Relaxed structures from a DFT study of the aqueous cleavage of the Ge-H bond of GeH(GeH3)2-H (a cluster model of germanium) by NH2O⁻; 3 further explicit waters

They can include metastable forms and fragments. Learned potentials proposed many of the starting structures.

The reactants' complex (3 Ge, 16 H, 1 N and 4 O atoms, charge -1, singlet), relaxed in B3LYP-D4 in a continuum of water:
24
pbc="F F F"
Ge -1.849 2.319 -0.471
Ge 0.51 2.176 0.117
Ge 0.856 0.865 2.141
H 1.317 1.568 -1.053
O 0.209 -2.468 -0.534
N -0.803 -1.493 -0.793
O -0.291 -0.087 -3.047
O 2.481 -1.255 -0.705
O -0.152 -3.448 1.806
H -2.042 2.909 -1.884
H -2.523 0.934 -0.426
H -2.58 3.236 0.534
H 1.062 3.604 0.34
H 0.307 1.636 3.361
H 0.112 -0.481 2.057
H 2.353 0.582 2.385
H 0 -3.044 0.869
H -0.881 -0.889 0.034
H -0.487 -0.598 -2.189
H 0.243 0.668 -2.758
H 2.272 -0.31 -0.717
H 1.57 -1.722 -0.641
H 0.017 -2.716 2.417
H -1.702 -1.986 -0.844

The products' complex (3 Ge, 16 H, 1 N and 4 O atoms, charge -1, singlet), relaxed in B3LYP-D4 in a continuum of water:
24
pbc="F F F"
Ge 1.645 -0.908 -1.982
Ge -0.159 -1.459 -0.436
Ge 0.289 -1.61 1.962
H -1.506 0.92 -2.773
O -0.29 0.673 -0.191
N -1.534 1.155 0.294
O -0.002 -3.391 -0.808
O -0.7 3.64 1.133
O 1.613 1.861 1.169
H 2.444 -2.157 -2.424
H 1.102 -0.235 -3.264
H 2.65 0.079 -1.348
H -1.646 -1.37 -0.873
H -0.107 -2.982 2.562
H 1.799 -1.421 2.24
H -0.452 -0.521 2.776
H -2.24 0.965 -0.428
H -1.809 0.577 1.099
H 0.895 1.365 0.658
H -0.669 -3.874 -0.298
H -1.143 2.799 0.811
H 0.212 3.327 1.286
H -2.1 1.195 -3.163
H 1.707 1.371 1.999

A reactant or product on its own (3 Ge, 9 H, 1 N and 1 O atoms, singlet), relaxed in B3LYP-D4 in a continuum of water:
14
pbc="F F F"
N 1.488 0.7 -1.434
O 0.48 -0.262 -1.802
Ge -0.592 -0.641 -0.338
Ge -1.781 1.406 0.271
Ge 0.848 -1.545 1.417
H 1.364 1.479 -2.089
H 2.378 0.263 -1.695
H -1.526 -1.707 -0.955
H -0.822 2.409 0.941
H -2.913 1.07 1.263
H -2.394 2.065 -0.982
H 1.916 -2.476 0.805
H 1.557 -0.408 2.178
H -0.002 -2.351 2.42
